Relaxed point defects in Ti3Mo2Ru2 (R-3m)

Each is one defect in a periodic cell, named by the atoms that it adds and removes. Nearby atoms may have rearranged, and its site needn't be the most stable one. Unless it was free, the lattice is the bulk crystal's, which may come from another functional.

One Ti vacancy (Mo22Ru22Ti32), relaxed in r2SCAN:
76
Lattice="-8.6805 -2.5058 6.4462 -2.1701 -8.7705 -6.4462 2.1701 -1.2529 12.8924" pbc="T T T"
Mo -2.172 -8.772 -3.655
Mo -4.327 -7.525 -2.831
Ti -2.17 -6.273 -1.788
Ru -6.506 -8.769 -0.929
Ru -2.169 -8.772 -0.922
Ti -4.337 -7.522 -0.002
Ti -2.163 -3.751 -0.003
Ru -8.649 -10.002 0.93
Ru -4.337 -10.023 0.921
Ru -6.511 -6.263 0.922
Ru -2.171 -6.267 0.921
Ti -2.129 -1.232 1.718
Ti -6.518 -8.774 1.771
Ti -2.164 -8.772 1.791
Ti -4.342 -5.012 1.773
Mo -8.686 -7.514 2.826
Mo -4.338 -7.519 2.828
Mo -2.172 -3.756 2.82
Mo -8.693 -10.032 3.615
Mo -4.337 -10.022 3.626
Mo -6.516 -6.263 3.625
Mo -2.17 -6.267 3.626
Mo -4.338 -2.5 3.62
Mo 0.002 -2.494 3.616
Ti -6.514 -8.773 4.675
Ti -2.129 -8.795 4.731
Ti -8.681 -4.961 4.73
Ti -4.348 -5.006 4.677
Ti 0 -5.018 4.675
Ti -2.161 -1.251 4.657
Ru -8.681 -7.522 5.517
Ru -4.343 -7.519 5.519
Ru 0 -7.48 5.517
Ru -6.477 -3.775 5.515
Ru -2.169 -3.757 5.526
Ti -8.683 -10.025 6.446
Ti -4.331 -10.027 6.449
Ti -6.516 -6.254 6.446
Ti -2.164 -6.275 6.446
Ti -4.35 -2.503 6.443
Ti 0.003 -2.504 6.447
Ru -6.511 -8.772 7.367
Ru -2.203 -8.754 7.378
Ru -8.68 -5.05 7.376
Ru -4.338 -5.01 7.373
Ru 0.001 -5.007 7.376
Ti -6.52 -11.278 8.235
Ti 0 -7.568 8.162
Ti -8.681 -7.511 8.217
Ti -4.332 -7.523 8.216
Ti -2.166 -3.756 8.217
Ti -6.552 -3.734 8.162
Mo -8.682 -10.035 9.277
Mo -4.343 -10.029 9.273
Mo -6.511 -6.262 9.267
Mo -2.165 -6.266 9.267
Mo -4.344 -2.507 9.266
Mo 0.012 -2.497 9.277
Mo -6.508 -8.773 10.072
Mo -4.342 -5.01 10.064
Mo 0.005 -5.016 10.066
Ti -4.338 -7.518 11.119
Ti -6.516 -3.757 11.102
Ti -2.163 -3.755 11.121
Ti -6.551 -11.297 11.175
Ru -6.51 -6.263 11.972
Ru -2.17 -6.266 11.971
Ru -4.343 -2.506 11.971
Ru -0.032 -2.527 11.962
Ti -6.517 -8.778 12.895
Ti -4.344 -5.007 12.895
Ru -6.512 -3.758 13.814
Ru -2.175 -3.76 13.822
Ti -6.51 -6.257 14.681
Mo -4.354 -5.004 15.724
Mo -6.509 -3.757 16.547

One Mo vacancy (Mo21Ru22Ti33), relaxed in r2SCAN:
76
Lattice="-8.6805 -2.5058 6.4462 -2.1701 -8.7705 -6.4462 2.1701 -1.2529 12.8924" pbc="T T T"
Ti -2.17 -8.772 -6.408
Mo -4.295 -7.539 -2.859
Ti -2.171 -6.298 -1.755
Ru -6.502 -8.77 -0.929
Ru -2.17 -8.77 -0.85
Ti -4.341 -7.516 -0.01
Ti -2.172 -3.751 0
Ru -8.663 -10.014 0.894
Ru -4.355 -10.033 0.933
Ru -6.514 -6.265 0.918
Ru -2.17 -6.246 0.933
Ti -2.172 -8.769 1.747
Ti -6.512 -8.77 1.774
Ti -4.334 -5.004 1.777
Ti -2.081 -1.202 1.801
Mo -8.7 -7.548 2.816
Mo -4.348 -7.516 2.822
Mo -2.155 -3.729 2.819
Mo -8.721 -10.049 3.59
Mo -4.344 -10.028 3.624
Mo -6.515 -6.265 3.621
Mo -2.168 -6.258 3.625
Mo -4.326 -2.497 3.618
Mo 0.002 -2.457 3.593
Ti -6.525 -8.778 4.668
Ti -2.168 -8.772 4.663
Ti -8.683 -5.013 4.666
Ti -4.339 -5.01 4.671
Ti 0.002 -4.996 4.669
Ti -2.142 -1.238 4.696
Ru -8.685 -7.525 5.518
Ru -4.347 -7.513 5.516
Ru 0.002 -7.518 5.523
Ru -6.511 -3.756 5.525
Ru -2.172 -3.755 5.527
Ti -8.681 -10.025 6.439
Ti -4.332 -10.028 6.443
Ti -6.509 -6.254 6.446
Ti -2.161 -6.266 6.446
Ti 0 -2.512 6.442
Ti -4.345 -2.512 6.451
Ru -2.187 -8.76 7.339
Ru -8.679 -5.032 7.342
Ru -6.508 -8.768 7.366
Ru -4.348 -5.008 7.368
Ru -0.003 -5.024 7.367
Ti -6.499 -11.27 8.224
Ti -0.001 -7.621 8.245
Ti -8.678 -7.514 8.221
Ti -4.347 -7.51 8.22
Ti -2.179 -3.768 8.226
Ti -6.6 -3.707 8.25
Mo -8.679 -10.021 9.269
Mo -4.308 -10.021 9.262
Mo -2.16 -6.29 9.261
Mo -6.523 -6.239 9.266
Mo -4.373 -2.509 9.267
Mo -0.003 -2.515 9.266
Mo -6.502 -8.765 10.068
Mo -4.346 -5.009 10.064
Mo -0.002 -5.026 10.062
Ti -6.511 -11.276 11.112
Ti -4.328 -7.524 11.111
Ti -2.172 -3.763 11.113
Ti -6.539 -3.746 11.139
Ru -6.507 -6.263 11.971
Ru -2.168 -6.262 11.971
Ru -4.341 -2.511 11.974
Ru 0.003 -2.507 11.97
Ti -6.521 -8.774 12.889
Ti -4.342 -5.01 12.891
Ru -6.499 -3.767 13.827
Ru -2.162 -3.753 13.814
Ti -6.514 -6.278 14.669
Mo -4.339 -5.01 15.714
Mo -6.509 -3.759 16.518

One Ru vacancy (Mo22Ru21Ti33), relaxed in r2SCAN:
76
Lattice="-8.6805 -2.5058 6.4462 -2.1701 -8.7705 -6.4462 2.1701 -1.2529 12.8924" pbc="T T T"
Ti -2.172 -8.768 -6.434
Mo -2.174 -8.77 -3.565
Mo -4.364 -7.501 -2.84
Ti -2.17 -6.343 -1.743
Ru -6.503 -8.769 -0.921
Ti -4.292 -7.545 -0.018
Ti -2.173 -3.763 -0.003
Ru -8.677 -10.019 0.911
Ru -4.363 -10.038 0.938
Ru -6.504 -6.268 0.919
Ru -2.171 -6.239 0.935
Ti -2.169 -8.771 1.69
Ti -6.507 -8.764 1.769
Ti -4.341 -5.01 1.773
Ti -2.159 -1.244 1.781
Mo -8.685 -7.514 2.821
Mo -4.336 -7.522 2.811
Mo -2.175 -3.751 2.829
Mo -8.656 -10.007 3.607
Mo -4.335 -10.024 3.625
Mo -6.504 -6.263 3.625
Mo -2.168 -6.266 3.624
Mo -4.326 -2.496 3.632
Mo 0.003 -2.531 3.608
Ti -6.509 -8.77 4.675
Ti -2.168 -8.774 4.655
Ti -8.683 -5.013 4.672
Ti -4.337 -5.011 4.673
Ti 0 -5.013 4.676
Ti -2.103 -1.215 4.706
Ru -8.683 -7.523 5.524
Ru -4.338 -7.517 5.52
Ru 0.001 -7.516 5.523
Ru -6.507 -3.759 5.529
Ru -2.165 -3.752 5.53
Ti -8.727 -10.051 6.428
Ti -4.341 -10.026 6.442
Ti -6.51 -6.265 6.445
Ti -2.166 -6.263 6.443
Ti -4.335 -2.505 6.446
Ti 0.001 -2.451 6.431
Ru -6.516 -8.774 7.363
Ru -2.176 -8.767 7.355
Ru -8.681 -5.018 7.357
Ru -4.343 -5.012 7.372
Ru 0 -5.008 7.368
Ti -6.506 -11.272 8.221
Ti -8.676 -7.521 8.215
Ti -4.345 -7.514 8.218
Ti -0.002 -7.528 8.23
Ti -6.523 -3.751 8.229
Ti -2.168 -3.764 8.222
Mo -8.687 -10.027 9.258
Mo -4.345 -10.026 9.267
Mo -6.508 -6.266 9.269
Mo -2.172 -6.261 9.268
Mo -4.347 -2.516 9.277
Mo -0.002 -2.505 9.259
Mo -6.512 -8.772 10.072
Mo -4.352 -5.005 10.08
Mo 0 -5.023 10.074
Ti -6.51 -11.277 11.12
Ti -4.343 -7.515 11.125
Ti -2.171 -3.763 11.119
Ti -6.582 -3.719 11.153
Ru -6.514 -6.258 11.974
Ru -2.168 -6.27 11.972
Ru -4.347 -2.506 11.975
Ru 0 -2.509 11.968
Ti -6.512 -8.767 12.893
Ti -4.344 -5.011 12.89
Ru -6.488 -3.773 13.831
Ru -2.168 -3.757 13.817
Ti -6.512 -6.27 14.668
Mo -4.333 -5.015 15.721
Mo -6.508 -3.76 16.516
